Relaxed structures from a DFT study of the perfect screw dislocation in GaSb (F-43m)

They can include metastable forms and reference structures, such as a clean host or a free molecule. Learned potentials proposed many of the starting structures, and made any amorphous part.

A clean dipole's atoms and cell (144 Ga and 144 Sb atoms), relaxed in r2SCAN:
288
Lattice="23.0848 -21.2936 2.1669 22.3584 21.2936 -2.1719 0 0 8.6746" pbc="T T T"
Sb 30.128 10.231 -0.878
Ga 15.009 7.427 -0.668
Sb 15.02 10.085 -0.68
Ga 17.517 11.013 -0.558
Ga 25.067 11.146 -0.607
Ga 27.537 14.756 -0.55
Sb 20.074 6.645 -0.539
Ga 22.576 7.562 -0.55
Sb 22.562 10.222 -0.541
Sb 17.505 13.672 -0.464
Sb 25.039 13.808 -0.486
Ga 19.998 14.601 -0.406
Sb 19.94 17.255 -0.183
Ga 22.405 18.198 -0.135
Sb 41.67 -0.486 0.113
Sb 22.344 20.852 0.1
Sb 3.743 -0.387 0.188
Ga 44.139 0.456 0.157
Ga 6.253 0.486 0.376
Ga 32.46 0.592 0.35
Ga 39.022 3.898 0.475
Ga 30.073 -2.91 0.554
Sb 36.516 2.963 0.624
Sb 6.172 3.146 0.577
Sb 10.362 -7.758 0.822
Ga 8.693 3.968 0.758
Sb 8.697 6.645 0.859
Ga 33.94 7.485 0.878
Sb 33.952 10.137 0.896
Ga 32.998 -10.208 1.229
Sb 31.391 6.768 1.248
Sb 11.223 10.118 1.228
Sb 32.984 -7.521 1.317
Ga 31.404 4.146 1.312
Ga 11.216 7.461 1.25
Ga 13.739 10.985 1.444
Ga 28.873 11.141 1.358
Ga 35.507 -6.698 1.531
Sb 13.793 3.009 1.463
Sb 28.879 3.253 1.537
Sb 16.286 6.584 1.537
Ga 26.357 7.592 1.505
Sb 26.351 10.256 1.522
Sb 28.89 13.816 1.473
Ga 16.294 3.924 1.635
Sb 23.849 6.685 1.613
Ga 18.789 7.496 1.617
Sb 18.778 10.154 1.621
Ga 21.278 11.071 1.641
Sb 35.398 -4.021 1.746
Ga 28.761 0.627 1.739
Sb 21.372 3.103 1.749
Ga 23.869 4.025 1.702
Ga 16.234 14.566 1.698
Ga 23.739 14.66 1.728
Sb 11.558 -0.603 1.781
Sb 21.248 13.727 1.752
Sb 26.353 -0.415 1.931
Sb 9.196 -4.155 1.964
Ga 37.932 -3.17 1.95
Ga 13.995 0.383 1.998
Ga 21.45 0.449 2.004
Sb 23.579 17.302 2.038
Sb 18.966 -0.479 2.078
Sb 5.121 -3.894 2.174
Ga 26.399 -3.092 2.174
Sb 37.819 -0.518 2.169
Sb 23.943 -3.997 2.253
Ga 19.053 -3.135 2.293
Ga 40.336 0.407 2.268
Sb 16.568 -4.065 2.399
Ga 11.649 -3.215 2.357
Ga 2.453 0.493 2.361
Sb 21.724 -18.185 2.549
Sb 21.61 -7.571 2.54
Ga 24.222 -17.263 2.593
Ga 16.6 -6.722 2.592
Ga 24.103 -6.641 2.563
Sb 40.3 3.054 2.613
Sb 24.203 -14.603 2.679
Ga 19.15 -13.809 2.673
Sb 19.138 -11.147 2.672
Ga 21.64 -10.228 2.65
Sb 7.43 -0.265 2.664
Ga 4.901 4.062 2.728
Sb 16.645 -14.729 2.75
Ga 26.701 -13.674 2.787
Sb 26.708 -11.016 2.768
Ga 14.107 -10.295 2.848
Sb 14.108 -7.642 2.794
Sb 29.25 -7.457 2.816
Ga 29.227 -10.124 2.936
Ga 9.032 -6.702 2.911
Ga 32.52 0.63 2.941
Ga 35.229 3.891 2.903
Sb 9.958 3.228 3.035
Sb 35.236 6.553 2.967
Ga 30.086 -2.834 3.145
Ga 32.634 11.088 3.064
Ga 7.366 -2.83 3.316
Sb 32.681 3.219 3.426
Ga 31.755 -6.696 3.548
Ga 9.801 0.636 3.519
Sb 12.496 6.596 3.492
Ga 30.133 7.587 3.483
Sb 30.128 10.252 3.495
Ga 12.501 3.923 3.554
Sb 36.826 -7.651 3.665
Ga 27.626 4.072 3.733
Sb 27.613 6.728 3.671
Ga 15.009 7.475 3.673
Sb 14.997 10.139 3.659
Ga 25.062 11.123 3.718
Ga 27.555 14.702 3.745
Sb 30.15 -0.27 3.796
Sb 17.582 3.045 3.846
Sb 20.064 6.626 3.794
Ga 22.568 7.544 3.784
Sb 22.559 10.203 3.791
Ga 17.505 11.035 3.781
Sb 25.047 13.78 3.837
Sb 25.132 3.152 3.881
Ga 20.086 3.967 3.891
Sb 17.481 13.696 3.877
Ga 19.977 14.618 3.939
Sb 39.288 -4.069 4.057
Ga 34.372 -3.215 4.102
Ga 25.177 0.497 4.098
Ga 41.773 -3.139 4.163
Sb 22.708 -0.437 4.188
Ga 17.616 0.4 4.19
Sb 19.898 17.273 4.183
Sb 27.841 -3.895 4.291
Ga 3.676 -3.086 4.286
Sb 15.1 -0.525 4.289
Ga 22.385 18.204 4.258
Ga 22.77 -3.093 4.424
Sb 41.687 -0.482 4.377
Sb 31.919 -4.153 4.497
Sb 20.304 -4.034 4.473
Ga 15.212 -3.175 4.509
Sb 3.631 -0.41 4.529
Ga 36.719 0.383 4.468
Ga 44.171 0.445 4.452
Sb 22.298 20.861 4.473
Sb 25.492 -18.148 4.747
Ga 20.448 -17.321 4.739
Ga 20.363 -6.688 4.696
Sb 12.676 -4.022 4.713
Sb 34.281 -0.603 4.678
Ga 6.04 0.629 4.723
Sb 20.426 -14.66 4.835
Ga 22.931 -13.74 4.845
Sb 22.921 -11.077 4.835
Ga 17.884 -10.273 4.848
Sb 17.87 -7.615 4.754
Sb 25.401 -7.488 4.782
Ga 27.898 -6.537 4.845
Ga 39.015 3.927 4.832
Ga 25.427 -10.152 4.905
Ga 12.785 -6.698 4.93
Sb 6.158 3.254 4.926
Sb 27.97 -14.58 4.957
Ga 15.386 -13.855 4.954
Sb 15.389 -11.2 4.97
Sb 36.515 3.009 5.008
Ga 30.487 -13.728 5.143
Sb 30.496 -11.073 5.141
Sb 10.261 -7.52 5.145
Ga 8.683 4.144 5.156
Sb 8.67 6.767 5.216
Ga 33.935 7.459 5.169
Sb 33.938 10.12 5.163
Ga 33.045 -10.377 5.556
Sb 33.082 -7.757 5.635
Sb 31.42 6.643 5.595
Ga 11.215 7.484 5.621
Sb 11.223 10.139 5.631
Ga 31.416 3.967 5.7
Ga 28.839 11.165 5.704
Sb 13.795 2.964 5.824
Ga 26.332 7.612 5.844
Ga 13.741 10.989 5.833
Sb 28.846 13.821 5.847
Ga 35.593 -6.88 5.858
Ga 7.351 -2.91 5.906
Sb 28.895 3.146 5.882
Sb 16.284 6.57 5.864
Sb 18.783 10.155 5.946
Sb 26.33 10.265 5.867
Ga 16.3 3.902 5.975
Ga 23.857 4.026 6.037
Sb 23.836 6.684 5.952
Ga 18.79 7.491 5.951
Ga 21.288 11.076 5.971
Sb 35.743 -4.258 6.079
Ga 28.974 0.486 6.084
Ga 9.737 0.589 6.109
Sb 21.36 3.105 6.082
Sb 21.266 13.737 6.074
Ga 16.225 14.56 6.065
Ga 23.766 14.666 6.051
Ga 38.138 -3.19 6.286
Sb 18.947 -0.488 6.347
Sb 26.463 -0.383 6.272
Ga 21.417 0.452 6.301
Sb 4.984 -3.963 6.398
Sb 23.714 17.317 6.373
Ga 26.577 -3.032 6.467
Sb 38.087 -0.533 6.518
Ga 13.92 0.344 6.526
Sb 24.076 -3.972 6.59
Ga 19.013 -3.143 6.584
Ga 40.523 0.417 6.605
Sb 16.543 -4.084 6.653
Ga 2.428 0.489 6.724
Sb 7.367 -0.374 6.77
Sb 21.733 -18.195 6.878
Ga 24.229 -17.274 6.925
Sb 21.629 -7.552 6.89
Ga 16.585 -6.739 6.903
Ga 24.127 -6.621 6.913
Sb 40.335 3.053 6.937
Sb 24.207 -14.615 7.013
Ga 19.155 -13.791 7.018
Sb 19.148 -11.131 7.02
Ga 21.652 -10.212 6.995
Sb 14.09 -7.659 7.045
Sb 16.651 -14.706 7.108
Ga 26.714 -13.711 7.12
Sb 26.699 -11.05 7.099
Ga 14.099 -10.317 7.135
Sb 29.212 -7.494 7.115
Ga 11.577 -3.329 7.071
Ga 4.894 4.074 7.088
Ga 29.211 -10.159 7.255
Sb 9.947 3.059 7.267
Ga 35.169 3.918 7.28
Sb 35.196 6.59 7.313
Ga 9.029 -6.787 7.444
Ga 32.683 10.915 7.404
Sb 31.821 -4.159 7.492
Sb 11.594 -0.698 7.461
Sb 9.102 -4.154 7.644
Ga 31.749 -6.794 7.691
Sb 34.313 -0.7 7.672
Sb 12.491 6.548 7.82
Ga 30.117 7.583 7.77
Sb 32.67 3.068 7.871
Ga 12.453 3.887 7.858
Ga 27.613 4.063 8.048
Sb 27.606 6.713 7.975
Sb 36.816 -7.65 8.089
Ga 34.296 -3.332 8.063
Sb 17.61 3.064 8.194
Sb 25.12 3.141 8.208
Ga 20.102 3.989 8.233
Sb 30.089 -0.372 8.365
Ga 25.148 0.485 8.414
Sb 39.266 -4.081 8.483
Sb 22.66 -0.437 8.493
Ga 17.8 0.425 8.527
Ga 41.736 -3.141 8.55
Sb 15.363 -0.524 8.616
Ga 36.64 0.343 8.601
Sb 27.707 -3.964 8.733
Ga 22.748 -3.093 8.709
Ga 3.857 -3.037 8.669
Sb 20.261 -4.025 8.783
Ga 15.416 -3.183 8.847
Ga 20.338 -6.68 9.027
Sb 25.486 -18.146 9.096
Ga 20.465 -17.311 9.069
Sb 17.841 -7.603 9.09
Sb 25.41 -7.511 9.122
Sb 13.023 -4.256 9.055
Sb 20.438 -14.657 9.168
Ga 22.938 -13.741 9.178
Sb 22.925 -11.085 9.172
Ga 17.863 -10.265 9.186
Ga 25.428 -10.167 9.24
Ga 27.92 -6.594 9.211
Sb 27.974 -14.566 9.328
Ga 15.359 -13.831 9.3
Sb 15.354 -11.163 9.311
Ga 12.872 -6.878 9.274
Ga 30.489 -13.69 9.53
Sb 30.486 -11.032 9.494

A clean dipole's atoms and cell (144 Ga and 144 Sb atoms), relaxed in r2SCAN:
288
Lattice="23.1639 -21.2811 2.1671 22.1885 21.2811 -2.173 0 0 8.6746" pbc="T T T"
Sb 13.364 10.125 -0.981
Ga 15.914 10.853 -0.763
Ga 30.998 11.207 -0.76
Ga 28.46 7.649 -0.69
Sb 15.947 13.472 -0.697
Sb 25.968 6.691 -0.6
Ga 20.909 7.475 -0.61
Sb 20.899 10.137 -0.575
Sb 28.474 10.306 -0.625
Ga 23.395 11.067 -0.53
Sb 23.359 13.724 -0.375
Ga 18.372 14.536 -0.425
Ga 25.845 14.671 -0.381
Sb 18.395 17.198 -0.127
Sb 25.617 17.31 -0.041
Ga 20.831 18.148 -0.007
Sb 2.108 -0.432 0.334
Ga 42.417 0.377 0.442
Ga 4.593 0.498 0.43
Sb 39.92 -0.554 0.586
Sb 4.553 3.157 0.55
Sb 9.581 -0.262 0.667
Ga 7.039 4.093 0.669
Sb 7.037 6.742 0.69
Sb 11.85 -3.998 0.76
Ga 37.298 3.92 0.846
Ga 12.097 0.506 0.936
Sb 37.307 6.584 0.91
Ga 9.555 7.589 0.875
Ga 11.406 -6.628 1.032
Sb 12.116 3.152 0.978
Ga 33.992 -6.61 1.136
Ga 12.078 11.018 1.143
Sb 34.768 3.142 1.189
Sb 14.639 6.595 1.246
Ga 9.551 -2.816 1.337
Ga 34.721 0.496 1.266
Ga 14.637 3.936 1.31
Ga 32.234 7.587 1.279
Sb 34.087 -3.943 1.403
Ga 29.721 4.096 1.443
Sb 29.715 6.743 1.444
Ga 17.156 7.436 1.448
Sb 32.23 10.245 1.357
Sb 17.152 10.089 1.467
Sb 8.844 -7.395 1.577
Sb 17.209 -0.594 1.595
Sb 32.212 -0.341 1.58
Sb 19.69 3.015 1.554
Sb 27.24 3.151 1.608
Ga 22.191 3.953 1.625
Sb 22.184 6.614 1.566
Ga 24.685 7.544 1.571
Sb 24.674 10.202 1.62
Ga 19.647 11.009 1.602
Ga 27.17 11.139 1.572
Ga 19.718 0.353 1.719
Sb 19.62 13.667 1.744
Sb 27.14 13.792 1.735
Sb 24.795 -0.431 1.824
Ga 27.281 0.492 1.771
Ga 22.104 14.603 1.831
Sb 29.777 -3.958 2.118
Ga 24.958 -3.08 2.103
Sb 22.49 -4.031 2.164
Ga 5.891 -3.077 2.216
Sb 22.002 17.25 2.165
Ga 24.47 18.202 2.222
Ga 17.452 -3.179 2.361
Ga 22.59 -6.679 2.498
Ga 0.844 0.448 2.536
Sb 20.107 -7.616 2.585
Sb 27.628 -7.489 2.597
Ga 32.047 -2.8 2.647
Sb 43.717 -0.504 2.553
Sb 5.88 -0.399 2.56
Ga 22.69 -17.319 2.709
Sb 25.164 -11.079 2.708
Ga 20.131 -10.275 2.726
Ga 30.128 -6.561 2.66
Sb 20.192 -18.249 2.781
Sb 22.677 -14.661 2.765
Ga 25.177 -13.736 2.755
Ga 27.659 -10.141 2.763
Ga 8.319 0.677 2.778
Ga 41.08 3.899 2.803
Ga 17.637 -13.852 2.879
Sb 17.637 -11.197 2.862
Ga 38.548 0.322 2.853
Sb 8.289 3.29 2.879
Sb 32.716 -11.034 2.967
Ga 15.107 -6.886 2.966
Ga 12.901 -3.129 3.045
Sb 38.563 3.001 2.96
Sb 37.887 -4.277 3.1
Sb 13.326 -0.476 3.144
Ga 10.829 4.053 3.099
Sb 10.835 6.706 3.087
Ga 36.037 7.479 3.124
Ga 12.565 -10.261 3.188
Sb 12.569 -7.615 3.183
Sb 35.245 -7.617 3.315
Sb 15.211 -4.276 3.397
Sb 36.002 -0.474 3.352
Ga 33.503 4.046 3.397
Sb 33.509 6.697 3.41
Ga 13.364 7.497 3.373
Sb 13.35 10.156 3.359
Ga 37.783 -6.888 3.531
Ga 35.578 -3.128 3.453
Sb 15.889 2.996 3.535
Ga 15.873 0.318 3.642
Sb 30.964 3.287 3.618
Sb 18.424 6.53 3.622
Ga 28.465 7.62 3.649
Ga 15.852 11.03 3.582
Ga 30.972 11.197 3.575
Ga 30.994 0.674 3.719
Ga 18.413 3.87 3.691
Sb 25.963 6.695 3.735
Ga 20.918 7.474 3.729
Sb 28.46 10.283 3.71
Sb 15.836 13.705 3.658
Ga 7.451 -6.56 3.839
Sb 23.482 3.104 3.807
Ga 25.978 4.037 3.773
Sb 20.917 10.136 3.766
Ga 23.415 11.065 3.811
Ga 9.371 -2.799 3.851
Sb 21.038 -0.497 3.941
Sb 28.556 -0.401 3.938
Ga 18.34 14.551 3.913
Ga 23.52 0.448 3.963
Sb 23.386 13.723 3.964
Ga 25.872 14.675 3.962
Ga 40.128 -3.18 4.134
Sb 18.148 17.2 4.179
Ga 21.318 -3.127 4.334
Ga 28.566 -3.078 4.281
Sb 25.758 17.316 4.348
Ga 20.634 18.148 4.304
Sb 7.101 -3.957 4.38
Sb 26.103 -3.969 4.368
Sb 18.883 -4.081 4.456
Sb 23.847 -7.559 4.702
Ga 26.33 -6.606 4.709
Sb 2.119 -0.431 4.675
Ga 4.606 0.492 4.727
Ga 18.861 -6.743 4.754
Ga 42.394 0.354 4.768
Sb 23.972 -18.177 4.859
Ga 26.468 -17.244 4.893
Sb 26.456 -14.585 4.931
Ga 21.395 -13.804 4.939
Sb 21.385 -11.143 4.904
Ga 23.882 -10.215 4.857
Sb 31.519 -7.398 4.923
Sb 39.885 -0.594 4.898
Sb 9.536 -0.341 4.918
Sb 4.564 3.152 4.89
Sb 18.889 -14.714 5.044
Ga 28.96 -13.658 5.018
Sb 28.966 -10.993 4.954
Sb 16.437 -7.807 5.027
Ga 16.404 -10.426 5.092
Ga 31.485 -10.079 5.088
Sb 11.411 -3.942 5.096
Ga 7.046 4.098 5.054
Sb 7.042 6.746 5.055
Ga 32.226 -2.818 5.161
Ga 12.045 0.496 5.229
Ga 37.313 3.935 5.188
Ga 9.562 7.593 5.22
Sb 13.855 -11.152 5.311
Sb 12.092 3.141 5.305
Sb 37.314 6.592 5.255
Ga 11.316 -6.61 5.362
Ga 34.081 -6.63 5.466
Sb 34.792 3.15 5.519
Ga 12.084 11.043 5.5
Ga 34.773 0.505 5.561
Ga 14.622 3.919 5.645
Sb 14.631 6.582 5.579
Ga 32.236 7.597 5.618
Sb 34.526 -4 5.736
Ga 17.151 7.425 5.746
Sb 17.153 10.077 5.731
Sb 32.235 10.258 5.684
Sb 32.257 -0.263 5.83
Ga 29.718 4.096 5.828
Sb 29.718 6.746 5.805
Sb 8.792 -7.409 5.918
Sb 17.246 -0.552 5.91
Sb 19.706 3.036 5.897
Sb 27.231 3.158 5.947
Sb 22.194 6.624 5.907
Ga 24.695 7.554 5.915
Ga 19.64 11.007 5.925
Ga 27.188 11.159 5.914
Ga 22.206 3.965 5.959
Sb 24.689 10.214 5.968
Ga 19.743 0.38 6.059
Ga 27.271 0.5 6.067
Sb 19.619 13.666 6.061
Sb 27.167 13.818 6.085
Ga 22.103 14.6 6.149
Sb 24.785 -0.431 6.165
Sb 15.166 -4.24 6.308
Sb 30.059 -3.88 6.391
Sb 21.953 17.251 6.412
Ga 17.559 -3.146 6.533
Ga 24.893 -3.074 6.521
Ga 24.405 18.205 6.481
Sb 22.441 -4.03 6.588
Ga 6.042 -3.01 6.667
Sb 20.108 -7.613 6.943
Sb 27.653 -7.465 6.913
Ga 22.592 -6.68 6.853
Sb 43.697 -0.495 6.888
Sb 5.842 -0.369 6.911
Ga 0.839 0.444 6.868
Ga 22.68 -17.326 7.04
Sb 25.173 -11.069 7.035
Ga 30.154 -6.51 6.967
Sb 20.178 -18.263 7.102
Sb 22.675 -14.664 7.095
Ga 25.177 -13.729 7.09
Ga 20.13 -10.271 7.08
Ga 27.673 -10.125 7.082
Ga 15.11 -6.803 7.11
Ga 12.884 -3.045 7.147
Ga 8.325 0.512 7.107
Ga 41.09 3.863 7.141
Ga 38.556 0.293 7.198
Sb 8.321 3.172 7.218
Ga 17.644 -13.849 7.26
Sb 17.643 -11.199 7.275
Sb 32.723 -11.026 7.318
Sb 38.566 2.981 7.298
Ga 10.83 4.027 7.444
Sb 10.829 6.681 7.427
Ga 12.572 -10.238 7.506
Sb 12.586 -7.582 7.467
Sb 13.313 -0.427 7.455
Ga 36.036 7.492 7.46
Sb 35.262 -7.582 7.706
Sb 35.988 -0.431 7.716
Ga 33.508 4.034 7.726
Sb 33.508 6.692 7.743
Ga 13.356 7.474 7.708
Sb 15.889 2.988 7.871
Ga 35.559 -3.047 8.024
Ga 15.881 0.298 7.971
Sb 30.999 3.176 7.954
Ga 18.405 3.892 8.026
Sb 18.403 6.563 7.96
Ga 37.786 -6.804 8.061
Ga 31.003 0.515 8.065
Sb 23.472 3.102 8.149
Ga 25.972 4.028 8.117
Ga 7.48 -6.508 8.205
Sb 21.025 -0.5 8.28
Sb 28.519 -0.367 8.262
Ga 23.518 0.445 8.305
Ga 28.719 -3.009 8.505
Ga 40.234 -3.147 8.639
Sb 26.247 -3.967 8.653
Ga 21.124 -3.137 8.698
Sb 18.636 -4.082 8.825
Sb 7.383 -3.879 8.781
Sb 37.842 -4.242 8.864
Sb 23.873 -7.557 9.039
Ga 26.361 -6.61 9.04
Ga 18.826 -6.731 9.091
Sb 23.957 -18.18 9.192
Ga 26.456 -17.255 9.222
Sb 21.405 -11.147 9.238
Ga 23.903 -10.216 9.193
Sb 26.448 -14.592 9.265
Ga 21.406 -13.81 9.275
Sb 28.941 -10.981 9.292
Sb 16.322 -7.577 9.346
Sb 31.467 -7.408 9.254
Sb 18.912 -14.756 9.382
Ga 28.939 -13.637 9.353
Ga 16.337 -10.253 9.423
Ga 31.459 -10.082 9.424
Sb 13.835 -11.129 9.647
